Relaxed point defects in LaCuCdAs2 (P3m1)

Each is one defect in a periodic cell, named by the atoms that it adds and removes. Nearby atoms may have rearranged, and its site needn't be the most stable one. Unless it was free, the lattice is the bulk crystal's, which may come from another functional.

Cu in place of one As atom (As19Cd10Cu11La10, charge -2, atomic moments summing to 1 μB), loosely relaxed in r2SCAN:
50
Lattice="6.4366 3.7162 7.2997 -4.2911 7.4323 7.2997 -4.2911 -7.4323 7.2997" pbc="T T T"
Cd 1.854 1.388 4.492
Cd -1.929 1.344 4.554
As -2.176 -1.264 5.48
As 4.269 2.459 5.471
Cu -0.004 2.476 5.943
La -0.023 -0.058 7.248
La -2.199 3.753 7.231
La -2.156 -3.71 7.332
La -4.268 -0.008 7.274
La 2.198 3.763 7.259
La -4.281 7.432 7.311
Cu -0.001 2.505 8.749
As -4.267 -2.466 9.139
As 0.031 -2.488 9.13
As -2.135 1.246 9.094
As 2.163 1.239 9.089
As -4.297 4.97 9.126
As 0.022 4.975 9.088
As 4.333 4.961 9.184
Cu 2.17 -1.219 9.378
Cu -4.28 2.493 9.393
Cu 4.279 2.486 9.442
Cu -2.126 6.197 9.439
Cu -2.152 -1.219 9.483
Cu 2.162 6.205 9.485
Cu -4.236 -4.949 9.68
Cd -2.162 1.245 11.723
Cd 2.108 1.227 11.717
Cd -6.46 1.251 11.723
Cd -0.046 4.917 11.713
Cd 2.13 8.676 11.749
Cd -4.283 -2.768 11.822
Cd -0.013 -2.48 11.765
Cd -4.311 4.926 11.761
As -6.418 -1.227 12.743
As -2.167 -1.233 12.78
As 2.137 -1.245 12.835
As -4.314 2.458 12.83
As -2.162 6.2 12.768
As 2.122 6.17 12.755
As -0.012 2.457 12.854
La -0.017 7.449 14.532
La -4.278 -0.03 14.599
La 0.009 -0.015 14.63
La -2.143 3.721 14.582
As -6.394 1.227 16.41
As -2.112 1.246 16.398
As 0.028 4.976 16.369
Cu -4.268 2.464 16.747
Cu 0.026 2.508 16.774

Cu in place of one As atom (As19Cd10Cu11La10, charge -4), loosely relaxed in r2SCAN:
50
Lattice="6.4366 3.7162 7.2997 -4.2911 7.4323 7.2997 -4.2911 -7.4323 7.2997" pbc="T T T"
La 0.006 0.011 0.054
Cd -1.897 1.343 4.635
Cd 1.833 1.378 4.574
As -2.217 -1.341 5.504
As 4.312 2.481 5.458
Cu -0.007 2.484 5.912
La -2.167 3.736 7.146
La -4.248 0.001 7.244
La -0.022 -0.026 7.168
La 2.163 3.763 7.182
La -2.164 -3.717 7.38
Cu 0.009 2.498 8.752
As 0.041 -2.486 9.137
As 2.154 1.244 9.091
As -2.118 1.262 9.083
As -4.313 4.942 9.118
As 0.025 4.945 9.079
As -4.244 -2.436 9.175
As 4.334 4.953 9.219
Cu 2.16 -1.205 9.33
Cu -4.272 2.485 9.328
Cu -2.127 -1.189 9.431
Cu 4.266 2.495 9.415
Cu -2.126 6.167 9.422
Cu 2.164 6.186 9.464
Cu -4.237 -4.945 9.658
Cd 2.089 1.194 11.714
Cd -6.485 1.29 11.727
Cd -2.159 1.277 11.714
Cd -0.052 4.886 11.702
Cd 0.003 -2.454 11.776
Cd -4.347 4.9 11.756
Cd 2.144 8.682 11.757
Cd -4.281 -2.756 11.915
As -6.455 -1.164 12.747
As -2.16 6.13 12.746
As 2.066 6.17 12.744
As -2.114 -1.163 12.801
As 2.131 -1.236 12.886
As -4.321 2.446 12.868
As -0.006 2.451 12.876
La -0.043 7.46 14.485
La -4.28 -0.052 14.604
La -2.15 3.725 14.593
La 0.032 -0.024 14.665
As -6.38 1.202 16.449
As -2.105 1.236 16.402
As 0.028 4.991 16.367
Cu -4.26 2.451 16.76
Cu 0.041 2.522 16.757

Cu in place of one As atom (As19Cd10Cu11La10, charge +1, atomic moments summing to 0.5 μB), loosely relaxed in r2SCAN:
50
Lattice="6.4366 3.7162 7.2997 -4.2911 7.4323 7.2997 -4.2911 -7.4323 7.2997" pbc="T T T"
Cd 2.154 1.304 4.436
Cd -2.26 1.233 4.497
Cu -0.053 2.479 5.116
As -2.164 -1.248 5.473
As 4.303 2.486 5.514
La -2.134 -3.722 7.277
La -4.284 0.013 7.289
La -0.022 -0.037 7.293
La -2.199 3.71 7.343
La 2.211 3.738 7.31
La -4.283 7.427 7.3
As -4.268 -2.491 9.103
As 0.014 -2.466 9.071
As -2.116 1.235 9.098
As 2.166 1.242 9.067
As 0.031 4.95 9.076
As -4.282 4.97 9.088
As 4.339 4.972 9.17
Cu 0.025 2.477 9.343
Cu -2.144 -1.231 9.464
Cu 2.152 -1.231 9.473
Cu -4.287 2.481 9.483
Cu 4.291 2.493 9.501
Cu -2.126 6.21 9.499
Cu 2.166 6.203 9.491
Cu -4.217 -4.929 9.849
Cd -0.007 -2.492 11.717
Cd -4.287 -2.413 11.709
Cd -6.447 1.207 11.734
Cd -2.162 1.205 11.741
Cd 2.106 1.23 11.725
Cd -4.312 4.932 11.736
Cd -0.058 4.921 11.727
Cd 2.146 8.665 11.741
As -6.419 -1.275 12.821
As -2.148 -1.285 12.809
As 2.141 -1.257 12.786
As -4.297 2.457 12.781
As -0.02 2.454 12.813
As -2.181 6.225 12.752
As 2.079 6.194 12.811
La -4.262 -0.019 14.61
La 0.004 -0.007 14.601
La -2.144 3.726 14.578
La -0.021 7.444 14.593
As -6.42 1.254 16.379
As -2.114 1.253 16.401
As 0.017 4.964 16.391
Cu -4.274 2.476 16.744
Cu 0.021 2.5 16.751

Cu in place of one As atom (As19Cd10Cu11La10, charge -1, atomic moments summing to 1.4 μB), loosely relaxed in r2SCAN:
50
Lattice="6.4366 3.7162 7.2997 -4.2911 7.4323 7.2997 -4.2911 -7.4323 7.2997" pbc="T T T"
Cd -2.037 1.286 4.522
Cd 2.014 1.291 4.507
As -2.177 -1.271 5.49
As 4.29 2.473 5.476
Cu 0.006 2.483 5.606
La -0.006 -0.005 7.235
La -2.137 3.721 7.234
La 2.157 3.734 7.249
La -4.289 -7.415 7.309
La -2.16 -3.724 7.33
La -4.276 -0.012 7.281
As -4.271 -2.478 9.147
As 0.026 -2.464 9.098
As -2.119 1.24 9.087
As 2.164 1.246 9.081
Cu 0.005 2.492 9.148
As -4.28 4.956 9.084
As 0.021 4.96 9.087
As 4.31 4.951 9.153
Cu 2.167 -1.214 9.399
Cu -4.266 2.488 9.375
Cu 4.287 2.481 9.435
Cu -2.136 6.196 9.44
Cu -2.143 -1.223 9.48
Cu 2.155 6.201 9.485
Cu -4.277 -4.965 9.629
Cd -0.015 -2.468 11.745
Cd 2.104 1.228 11.723
Cd -6.46 1.254 11.729
Cd -2.165 1.25 11.731
Cd -4.325 4.927 11.735
Cd -0.036 4.916 11.726
Cd 2.142 8.667 11.745
Cd -4.294 -2.605 11.821
As -6.442 -1.215 12.784
As -2.152 -1.22 12.8
As 2.133 -1.24 12.82
As -4.312 2.467 12.822
As -0.014 2.459 12.845
As -2.166 6.168 12.775
As 2.117 6.172 12.772
La -0.013 7.434 14.547
La -4.287 -0.004 14.605
La 0.007 -0.014 14.627
La -2.145 3.718 14.593
As -6.413 1.236 16.432
As -2.119 1.247 16.401
As 0.031 4.972 16.381
Cu -4.275 2.479 16.767
Cu 0.025 2.505 16.778

Cu in place of one As atom (As19Cd10Cu11La10, charge -3, atomic moments summing to 0.5 μB), loosely relaxed in r2SCAN:
50
Lattice="6.4366 3.7162 7.2997 -4.2911 7.4323 7.2997 -4.2911 -7.4323 7.2997" pbc="T T T"
La -0.01 0.02 0.027
Cd -1.87 1.347 4.535
Cd 1.802 1.296 4.547
As 4.261 2.456 5.442
As -2.17 -1.276 5.507
Cu 0.02 2.505 5.917
La -0.01 -0.048 7.225
La -2.18 3.752 7.19
La 2.164 3.762 7.188
La -4.256 -0.011 7.289
La -2.167 -3.72 7.374
Cu 0.006 2.498 8.747
As 0.039 -2.493 9.14
As -2.116 1.245 9.09
As 2.17 1.24 9.09
As -4.305 4.957 9.119
As 0.016 4.957 9.083
As -4.27 -2.464 9.173
As 4.312 4.954 9.175
Cu 2.176 -1.219 9.357
Cu -4.263 2.487 9.354
Cu 4.274 2.497 9.394
Cu -2.133 6.186 9.421
Cu 2.145 6.191 9.448
Cu -2.148 -1.221 9.49
Cu -4.256 -4.953 9.65
Cd 2.127 1.23 11.715
Cd -6.476 1.296 11.724
Cd -2.151 1.287 11.723
Cd -0.004 4.903 11.708
Cd -0.006 -2.464 11.779
Cd -4.312 4.921 11.755
Cd 2.123 8.677 11.752
Cd -4.346 -2.73 11.904
As -6.482 -1.161 12.751
As -2.145 -1.178 12.773
As -2.132 6.122 12.788
As 2.145 6.164 12.753
As 2.132 -1.221 12.861
As -4.32 2.463 12.85
As 0.012 2.462 12.868
La -0.008 7.449 14.503
La -4.288 -0.03 14.588
La 0.007 -0.014 14.633
La -2.143 3.701 14.605
As -6.396 1.214 16.44
As -2.118 1.226 16.4
As 0.038 4.975 16.372
Cu -4.268 2.454 16.761
Cu 0.023 2.503 16.796

Cu in place of one La atom (As20Cd10Cu11La9, charge -2), loosely relaxed in r2SCAN:
50
Lattice="6.4366 3.7162 7.2997 -4.2911 7.4323 7.2997 -4.2911 -7.4323 7.2997" pbc="T T T"
Cu 0.022 -0.002 1.848
Cd -2.163 1.226 4.399
Cd 2.223 1.274 4.418
As -2.168 -1.252 5.526
As -0.002 2.462 5.507
As 4.322 2.481 5.509
La 2.198 3.728 7.203
La -2.165 3.754 7.224
La -2.155 -3.771 7.259
La 0.008 -0.018 7.253
As 2.19 1.264 9.049
As -4.253 -2.493 9.066
As 0.034 -2.465 9.078
As -2.112 1.244 9.068
As 0.024 4.947 9.067
As -4.263 4.959 9.076
As 4.318 4.957 9.056
Cu 4.301 2.496 9.219
Cu -4.274 -4.942 9.259
Cu 0.031 2.483 9.348
Cu -2.121 6.175 9.311
Cu -2.117 -1.235 9.42
Cu 2.178 -1.205 9.438
Cu 2.137 6.219 9.425
Cu -4.268 2.461 9.463
Cd -4.393 -2.476 11.73
Cd -2.166 1.235 11.72
Cd 2.135 1.168 11.719
Cd -4.33 4.931 11.713
Cd -0.046 4.945 11.717
Cd 2.138 8.703 11.746
Cd 0.028 -2.51 11.752
Cd -6.523 1.186 11.763
As -2.166 -1.249 12.748
As 2.127 -1.252 12.8
As -6.47 -1.246 12.819
As -4.312 2.453 12.794
As -0.014 2.469 12.79
As -2.171 6.177 12.816
As 2.123 6.178 12.78
La 0.022 -0.049 14.533
La 0.021 7.459 14.531
La -4.338 -0.013 14.558
La -2.148 3.725 14.594
La 2.146 3.707 14.577
As -6.421 1.214 16.369
As -2.124 1.225 16.369
As 0.034 4.961 16.387
Cu 0.022 2.462 16.725
Cu -4.261 2.506 16.854

Cu in place of one La atom (As20Cd10Cu11La9, charge -1, atomic moments summing to 0.7 μB), loosely relaxed in r2SCAN:
50
Lattice="6.4366 3.7162 7.2997 -4.2911 7.4323 7.2997 -4.2911 -7.4323 7.2997" pbc="T T T"
Cu 0.018 -0.012 1.832
Cd -2.166 1.228 4.41
Cd 2.234 1.281 4.42
As -2.165 -1.25 5.517
As 0.003 2.46 5.494
As 4.33 2.488 5.506
La -2.155 -3.757 7.233
La 0.009 -0.019 7.25
La 2.202 3.733 7.187
La -2.154 3.761 7.199
As -4.261 -2.505 9.069
As 0.02 -2.467 9.084
As -2.113 1.253 9.069
As 2.181 1.273 9.057
As -4.261 4.977 9.075
As 0.024 4.963 9.065
As 4.322 4.961 9.069
Cu -4.282 -4.967 9.288
Cu 4.294 2.475 9.293
Cu -2.117 6.169 9.336
Cu -2.134 -1.25 9.436
Cu 0.027 2.487 9.363
Cu 2.142 6.201 9.444
Cu 2.172 -1.218 9.465
Cu -4.267 2.45 9.478
Cd -4.396 -2.474 11.729
Cd -2.155 1.232 11.717
Cd 2.138 1.159 11.723
Cd -4.321 4.941 11.716
Cd -0.037 4.945 11.712
Cd 2.14 8.705 11.746
Cd 0.031 -2.504 11.752
Cd -6.523 1.188 11.761
As -2.166 -1.253 12.735
As 2.131 -1.256 12.802
As -6.469 -1.244 12.812
As -4.307 2.458 12.767
As -0.008 2.473 12.778
As -2.162 6.183 12.8
As 2.124 6.181 12.779
La -4.329 -0.013 14.527
La 0.013 -0.041 14.503
La 0.009 7.47 14.514
La -2.15 3.726 14.584
La 2.146 3.715 14.565
As -6.442 1.223 16.374
As -2.123 1.221 16.37
As 0.035 4.971 16.389
Cu 0.019 2.45 16.736
Cu -4.264 2.484 16.867

Cu in place of one Cd atom (As20Cd9Cu11La10, charge -1), loosely relaxed in r2SCAN:
50
Lattice="6.4366 3.7162 7.2997 -4.2911 7.4323 7.2997 -4.2911 -7.4323 7.2997" pbc="T T T"
La 0.015 0.003 0.049
Cd -2.14 1.196 4.458
Cu 2.132 1.236 4.676
As 0.076 2.414 5.397
As 4.192 2.428 5.418
As -2.171 -1.289 5.528
La 0.024 0.004 7.216
La 2.162 3.707 7.228
La -4.276 -0.009 7.281
La -2.106 3.716 7.261
La -2.148 -3.767 7.399
As -4.269 -2.464 9.118
As 0.037 -2.448 9.108
As -2.099 1.248 9.083
As 2.179 1.248 9.09
As -4.256 4.941 9.084
As 0.038 4.948 9.097
As 4.306 4.954 9.106
Cu -2.122 -1.207 9.429
Cu 2.168 -1.202 9.4
Cu -4.259 2.488 9.376
Cu 0.035 2.487 9.387
Cu 4.308 2.484 9.412
Cu 2.165 6.211 9.441
Cu -4.26 -4.968 9.612
Cu -2.132 6.219 9.585
Cd -6.463 1.237 11.74
Cd -2.19 1.227 11.74
Cd 2.115 1.211 11.741
Cd -4.307 4.943 11.742
Cd -0.038 4.952 11.749
Cd -4.31 -2.495 11.77
Cd -0.045 -2.494 11.766
Cd 2.105 8.682 11.759
As -2.165 6.294 12.692
As 2.124 -1.255 12.832
As -6.452 -1.237 12.819
As -2.179 -1.227 12.836
As -4.317 2.469 12.837
As -0.025 2.465 12.812
As 2.146 6.178 12.79
La -0.016 7.457 14.512
La -0.008 -0.015 14.623
La -2.159 3.761 14.568
La -4.323 0.026 14.701
As -2.105 1.271 16.404
As 0.032 4.986 16.384
As -6.417 1.237 16.587
Cu 0.019 2.522 16.714
Cu -4.285 2.49 16.882

Cd in place of one As atom (As19Cd11Cu10La10, charge +1), loosely relaxed in r2SCAN:
50
Lattice="6.4366 3.7162 7.2997 -4.2911 7.4323 7.2997 -4.2911 -7.4323 7.2997" pbc="T T T"
Cd -2.398 1.212 4.545
Cd 2.304 1.305 4.518
Cd -0.062 2.576 4.948
As -2.2 -1.281 5.464
As 4.41 2.491 5.56
La -2.114 -3.741 7.245
La -0.015 -0.032 7.253
La 2.243 3.723 7.35
La -4.258 7.414 7.34
La -2.247 3.708 7.368
As -4.253 -2.524 9.085
As 0.014 -2.463 9.069
As -2.118 1.215 9.09
As 2.148 1.238 9.085
As 0.033 4.932 9.069
As -4.275 4.963 9.112
As 4.338 4.961 9.186
Cu 0.014 2.472 9.333
Cu -4.238 -4.977 9.444
Cu -2.138 -1.242 9.413
Cu 2.138 -1.232 9.482
Cu -4.293 2.472 9.501
Cu 2.173 6.208 9.522
Cu 4.298 2.468 9.57
Cu -2.112 6.227 9.568
Cd -4.27 -1.974 11.593
Cd 0.006 -2.514 11.72
Cd -2.144 1.194 11.742
Cd 2.084 1.184 11.736
Cd -0.093 4.875 11.722
Cd -6.464 1.203 11.753
Cd -4.327 4.917 11.754
Cd 2.184 8.63 11.751
As -2.184 6.205 12.723
As 2.137 -1.278 12.81
As -4.287 2.433 12.778
As -0.026 2.431 12.821
As 1.976 6.183 12.84
As -6.421 -1.276 12.867
As -2.116 -1.285 12.857
La -0.003 -0.01 14.604
La -2.14 3.734 14.58
La 2.121 3.725 14.578
La -0.039 7.428 14.612
La -4.277 -0.026 14.657
As -6.389 1.272 16.425
As -2.106 1.255 16.412
As 0.011 4.96 16.414
Cu 0.021 2.497 16.733
Cu -4.254 2.486 16.767

Cd in place of one As atom (As19Cd11Cu10La10, charge +3), loosely relaxed in r2SCAN:
50
Lattice="6.4366 3.7162 7.2997 -4.2911 7.4323 7.2997 -4.2911 -7.4323 7.2997" pbc="T T T"
Cd -0.011 2.479 4.687
As -2.119 -1.225 5.538
As 4.259 2.487 5.561
La -2.107 -3.726 7.233
La 0.02 -0.059 7.449
La -4.283 0.026 7.355
La 2.204 3.742 7.399
La -2.197 3.727 7.464
As -4.269 -2.517 9.082
As 0.013 -2.497 9.108
As -2.109 1.232 9.136
As 2.173 1.26 9.137
As -4.271 4.98 9.115
As 0.042 4.969 9.131
As 4.343 4.988 9.1
Cu -4.269 -4.95 9.316
Cu -2.137 -1.243 9.49
Cu 0.022 2.491 9.458
Cu 4.314 2.496 9.51
Cu -2.126 6.217 9.505
Cu 2.164 6.23 9.516
Cu 2.164 -1.252 9.593
Cu -4.275 2.471 9.586
Cd -4.315 -1.945 11.584
Cd 3.755 4.696 11.591
Cd -1.679 8.366 11.598
Cd -0.02 -2.496 11.74
Cd -4.306 4.929 11.749
Cd -6.463 1.221 11.786
Cd -2.123 1.244 11.779
Cd 2.133 1.235 11.784
Cd -0.05 4.954 11.783
Cd 2.135 8.674 11.759
As -2.146 -1.276 12.841
As 2.122 -1.252 12.806
As -4.286 2.459 12.781
As 0.009 2.493 12.821
As -6.451 -1.28 12.887
As -2.201 6.17 12.87
As 2.115 6.226 12.878
La -4.273 0.021 14.63
La -0.025 0.056 14.555
La -2.12 3.69 14.633
La -0.018 7.424 14.697
As -2.124 1.243 16.433
As -6.451 1.269 16.385
As 0.025 4.95 16.452
Cu -4.276 2.473 16.756
Cu 0.002 2.491 16.786
La -2.15 3.69 21.853

Cd in place of one As atom (As19Cd11Cu10La10, charge -1), loosely relaxed in r2SCAN:
50
Lattice="6.4366 3.7162 7.2997 -4.2911 7.4323 7.2997 -4.2911 -7.4323 7.2997" pbc="T T T"
La 0.012 0.012 0.043
Cd -2.282 1.126 4.58
Cd 2.216 1.17 4.569
Cd -0.044 2.473 5.167
As -2.243 -1.381 5.505
As 4.365 2.493 5.501
La -0.013 -0.053 7.196
La -2.197 3.76 7.218
La 2.184 3.752 7.213
La -2.146 -3.755 7.341
La -4.289 -0.011 7.303
As -2.096 1.252 9.049
As 2.14 1.267 9.046
As 0.037 -2.467 9.085
As -4.286 4.949 9.087
As 0.025 4.941 9.056
As -4.242 -2.471 9.199
Cu 0.01 2.497 9.203
As 4.314 4.954 9.171
Cu 2.161 -1.198 9.415
Cu -4.26 2.489 9.4
Cu -4.259 -4.954 9.451
Cu -2.119 -1.212 9.454
Cu 4.28 2.494 9.494
Cu -2.132 6.201 9.492
Cu 2.162 6.194 9.478
Cd -0.014 -2.47 11.735
Cd 2.042 1.174 11.694
Cd -6.484 1.309 11.744
Cd -2.14 1.299 11.703
Cd -4.339 4.916 11.737
Cd -0.031 4.87 11.7
Cd 2.174 8.657 11.758
Cd -4.26 -2.34 11.91
As 2.107 -1.243 12.844
As -6.48 -1.144 12.809
As -2.069 -1.128 12.835
As -4.296 2.463 12.824
As -2.145 6.082 12.772
As 2.033 6.173 12.809
As 0.001 2.461 12.854
La -4.285 0.008 14.613
La -2.131 3.698 14.617
La -0.032 7.445 14.569
La 0.021 0.025 14.651
As -2.119 1.239 16.428
As 0.028 4.972 16.406
As -6.403 1.234 16.459
Cu -4.27 2.477 16.773
Cu 0.036 2.498 16.814

Cd in place of one As atom (As19Cd11Cu10La10, charge -3), relaxed in r2SCAN:
50
Lattice="6.4366 3.7162 7.2997 -4.2911 7.4323 7.2997 -4.2911 -7.4323 7.2997" pbc="T T T"
La 0.015 0.009 0.072
Cd -2.205 1.163 4.599
Cd 2.156 1.192 4.558
Cd -0.012 2.478 5.431
As -2.232 -1.378 5.536
As 4.361 2.484 5.505
La -0.02 -0.069 7.193
La -2.216 3.757 7.187
La 2.206 3.766 7.206
La -4.276 -0.004 7.295
La -2.15 -3.733 7.389
Cu 0.002 2.496 8.885
As -2.121 1.258 9.077
As 2.145 1.253 9.093
As -4.292 4.949 9.147
As 0.028 4.945 9.071
As 0.037 -2.479 9.154
As -4.237 -2.44 9.182
As 4.329 4.952 9.212
Cu -2.121 -1.189 9.446
Cu 2.151 -1.201 9.37
Cu -4.27 2.488 9.367
Cu 4.27 2.49 9.425
Cu -2.114 6.175 9.42
Cu -4.247 -4.932 9.544
Cu 2.164 6.182 9.459
Cd 2.065 1.175 11.719
Cd -2.148 1.305 11.716
Cd -0.049 4.865 11.7
Cd 0.002 -2.464 11.784
Cd -6.485 1.319 11.755
Cd -4.343 4.902 11.772
Cd 2.17 8.664 11.776
Cd -4.265 -2.407 11.892
As -6.474 -1.135 12.793
As -2.077 -1.128 12.841
As -2.143 6.086 12.799
As 2.027 6.174 12.798
As 2.121 -1.237 12.895
As -4.308 2.453 12.868
As -0.001 2.453 12.882
La -4.275 -0.008 14.625
La -2.147 3.707 14.632
La -0.017 7.455 14.558
La 0.038 0.001 14.684
As -2.106 1.23 16.439
As 0.025 4.981 16.41
As -6.38 1.213 16.457
Cu -4.258 2.458 16.765
Cu 0.037 2.51 16.805

Cd in place of one As atom (As19Cd11Cu10La10, charge +2, atomic moments summing to 0.4 μB), loosely relaxed in r2SCAN:
50
Lattice="6.4366 3.7162 7.2997 -4.2911 7.4323 7.2997 -4.2911 -7.4323 7.2997" pbc="T T T"
Cd -2.476 1.134 4.448
Cd 2.358 1.174 4.432
Cd -0.053 2.563 4.848
As -2.161 -1.259 5.492
As 4.333 2.488 5.556
La -2.113 -3.748 7.235
La 0 -0.06 7.348
La -4.296 0.01 7.315
La -4.284 7.418 7.3
La -2.24 3.705 7.419
La 2.239 3.72 7.374
As -4.259 -2.525 9.082
As 0.019 -2.493 9.083
As -2.114 1.21 9.115
As 2.157 1.246 9.102
As 0.036 4.944 9.089
As -4.276 4.975 9.111
As 4.344 4.977 9.156
Cu -4.237 -4.96 9.372
Cu -2.129 -1.264 9.435
Cu 0.016 2.479 9.376
Cu 2.15 -1.236 9.49
Cu -4.278 2.481 9.527
Cu 4.304 2.488 9.527
Cu -2.116 6.225 9.528
Cu 2.167 6.218 9.515
Cd -4.299 -1.928 11.577
Cd -0.003 -2.508 11.723
Cd 2.102 1.212 11.749
Cd -4.315 4.919 11.747
Cd -0.073 4.915 11.74
Cd -6.474 1.216 11.764
Cd -2.133 1.219 11.759
Cd 2.151 8.649 11.755
As -2.13 -1.285 12.845
As 2.125 -1.261 12.805
As -4.291 2.442 12.773
As -0.009 2.461 12.82
As -2.19 6.187 12.789
As -6.444 -1.277 12.878
As 2.037 6.197 12.856
La -4.268 0.004 14.641
La -0.008 0.021 14.582
La -2.136 3.694 14.596
La -0.027 7.435 14.649
As -2.113 1.244 16.423
As -6.411 1.262 16.398
As 0.02 4.951 16.428
Cu 0.012 2.487 16.748
Cu -4.262 2.464 16.757

Cd in place of one As atom (As19Cd11Cu10La10, charge -2, atomic moments summing to 0.4 μB), relaxed in r2SCAN:
50
Lattice="6.4366 3.7162 7.2997 -4.2911 7.4323 7.2997 -4.2911 -7.4323 7.2997" pbc="T T T"
La 0.007 0.005 0.058
Cd -2.249 1.144 4.572
Cd 2.201 1.175 4.556
Cd -0.022 2.479 5.242
As -2.231 -1.373 5.517
As 4.365 2.489 5.502
La -0.016 -0.043 7.183
La -2.187 3.749 7.188
La 2.176 3.748 7.201
La -4.283 -0.008 7.287
La -2.148 -3.733 7.359
As 0.033 -2.466 9.114
As -2.112 1.254 9.062
As 2.143 1.258 9.073
Cu 0 2.492 9.123
As -4.283 4.945 9.11
As 0.024 4.943 9.065
As -4.243 -2.45 9.174
As 4.313 4.946 9.175
Cu -2.121 -1.198 9.436
Cu 2.151 -1.196 9.393
Cu -4.264 2.486 9.368
Cu -4.266 -4.939 9.497
Cu 4.276 2.483 9.468
Cu -2.124 6.189 9.45
Cu 2.162 6.187 9.467
Cd 2.057 1.175 11.71
Cd -6.484 1.311 11.745
Cd -2.15 1.297 11.71
Cd -4.342 4.909 11.747
Cd -0.04 4.869 11.702
Cd -0.009 -2.468 11.754
Cd 2.173 8.66 11.764
Cd -4.267 -2.36 11.885
As -6.479 -1.14 12.802
As -2.076 -1.132 12.838
As -4.306 2.459 12.844
As -2.144 6.085 12.785
As 2.032 6.175 12.802
As 2.114 -1.242 12.867
As -0.004 2.455 12.864
La -4.278 -0.001 14.615
La -2.146 3.705 14.621
La -0.021 7.453 14.559
La 0.023 0.005 14.666
As -2.113 1.237 16.429
As 0.025 4.978 16.401
As -6.395 1.227 16.45
Cu -4.266 2.471 16.768
Cu 0.035 2.506 16.805

Cd in place of one La atom (As20Cd11Cu10La9, charge -1), loosely relaxed in r2SCAN:
50
Lattice="6.4366 3.7162 7.2997 -4.2911 7.4323 7.2997 -4.2911 -7.4323 7.2997" pbc="T T T"
Cd 0.004 0.017 0.245
Cd -2.118 1.196 4.474
Cd 2.201 1.288 4.51
As -2.162 -1.278 5.576
As -0.003 2.491 5.562
As 4.379 2.523 5.573
La -2.161 -3.768 7.309
La -4.278 -0.03 7.295
La 0.017 -0.013 7.303
La 2.186 3.736 7.286
La -2.159 3.752 7.305
As -4.274 -2.502 9.124
As 0.044 -2.47 9.083
As -2.102 1.232 9.103
As 2.212 1.255 9.114
As 0.012 4.97 9.102
As 4.293 4.972 9.145
As -4.258 4.943 9.154
Cu -4.29 -5.003 9.299
Cu 4.382 2.529 9.261
Cu -2.128 -1.256 9.448
Cu 2.195 -1.217 9.403
Cu -4.264 2.443 9.435
Cu 0.043 2.5 9.394
Cu -2.179 6.231 9.36
Cu 2.121 6.236 9.397
Cd -0.043 -2.497 11.726
Cd -6.488 1.208 11.723
Cd -2.177 1.227 11.749
Cd -0.02 4.933 11.746
Cd 2.124 8.649 11.723
Cd -4.422 -2.459 11.782
Cd 2.156 1.137 11.771
Cd -4.302 4.972 11.781
As -2.197 -1.249 12.792
As -0.003 2.44 12.802
As -4.324 2.466 12.807
As 2.148 6.165 12.807
As 2.116 -1.351 12.86
As -6.565 -1.198 12.888
As -2.136 6.196 12.853
La 0.012 -0.055 14.56
La -4.349 -0.002 14.591
La -2.138 3.725 14.577
La 0.042 7.463 14.571
As -2.129 1.237 16.371
As 0.04 4.947 16.379
As -6.411 1.238 16.478
Cu 0.013 2.459 16.712
Cu -4.258 2.509 16.784

Cd in place of one Cu atom (As20Cd11Cu9La10, charge +1), loosely relaxed in r2SCAN:
50
Lattice="6.4366 3.7162 7.2997 -4.2911 7.4323 7.2997 -4.2911 -7.4323 7.2997" pbc="T T T"
La 0.008 0.001 0.018
Cd -2.284 1.154 4.463
Cd 2.239 1.163 4.478
As -0.029 2.46 5.42
As -2.17 -1.279 5.514
As 4.298 2.485 5.524
La -2.12 -3.714 7.302
La -0.001 -0.034 7.297
La -2.16 3.722 7.301
La 2.143 3.707 7.267
As 0.034 -2.472 9.103
As -4.256 -2.359 9.09
As 2.167 1.24 9.087
As -2.116 1.257 9.079
As 0.032 4.939 9.073
As 4.226 4.907 9.087
As -4.256 4.957 9.098
Cu 2.161 -1.22 9.44
Cu 0.017 2.478 9.427
Cu -2.102 -1.191 9.465
Cu -4.276 2.486 9.47
Cu 4.305 2.454 9.465
Cu -2.104 6.166 9.464
Cu 2.131 6.202 9.479
Cd -4.26 -4.949 9.912
Cd 0.01 -2.483 11.743
Cd -2.163 1.242 11.726
Cd 2.115 1.204 11.736
Cd -4.317 4.931 11.741
Cd -0.033 4.924 11.722
Cd 2.122 8.676 11.732
Cd -4.319 -2.361 11.77
Cd -6.47 1.241 11.752
As -6.475 -1.234 12.828
As -2.126 -1.241 12.792
As -4.304 2.463 12.807
As -0.009 2.459 12.803
As -2.162 6.159 12.803
As 2.103 6.205 12.79
As 2.135 -1.245 12.864
La -4.242 -0.023 14.564
La 0.004 0 14.597
La -2.131 3.72 14.588
La 2.139 3.761 14.57
La -0.006 7.426 14.606
As -6.293 1.186 16.395
As -2.097 1.234 16.393
As 0.019 4.969 16.41
Cu -4.219 2.496 16.748
Cu 0.004 2.516 16.77
